Relaxed structures: Fm-3m NiSi2(111) on Pnnm RuSb2(010)

3 cells of NiSi2(111) on 2 of RuSb2(010), with [11-2] along [001]; the film is strained by +4.5% and −2.7% in the plane and −0.4% along its normal. The learned potential PET-MAD placed the film on the substrate, for up to three pairs of terminations. DFT then relaxed up to 6 Å on each side of the interface, with the rest of the substrate held and the rest of the film rigid, and the same atoms of each slab alone.

The strained slab of Fm-3m NiSi2(111) alone (12 Ni and 24 Si atoms), relaxed in r2SCAN+rVV10:
36
Lattice="-6.4025 0 0 -3.2012 -5.9599 0 0 0 24" pbc="T T F"
Si -9.252 -5.333 6.703
Si -6.05 -3.346 6.703
Si -2.849 -1.36 6.703
Ni -5.007 -5.329 7.404
Ni -1.805 -3.343 7.404
Ni -5.007 -1.356 7.404
Si -7.179 -5.33 8.099
Si -3.978 -3.343 8.099
Si -0.777 -1.357 8.099
Si -5.024 -5.333 9.688
Si -1.823 -3.347 9.688
Si -5.024 -1.36 9.688
Ni -7.196 -5.332 10.451
Ni -3.994 -3.345 10.451
Ni -0.793 -1.359 10.451
Si -2.968 -5.333 11.217
Si -6.169 -3.346 11.217
Si -2.968 -1.359 11.217
Si -7.222 -5.346 12.781
Si -4.021 -3.359 12.781
Si -0.82 -1.372 12.781
Ni -2.998 -5.345 13.526
Ni -6.199 -3.358 13.526
Ni -2.998 -1.371 13.526
Si -5.164 -5.343 14.313
Si -1.963 -3.357 14.313
Si -5.164 -1.37 14.313
Si -2.967 -5.351 15.884
Si -6.168 -3.364 15.884
Si -2.967 -1.377 15.884
Ni -5.143 -5.35 16.597
Ni -1.942 -3.364 16.597
Ni -5.143 -1.377 16.597
Si -7.309 -5.347 17.346
Si -4.108 -3.361 17.346
Si -0.906 -1.374 17.346
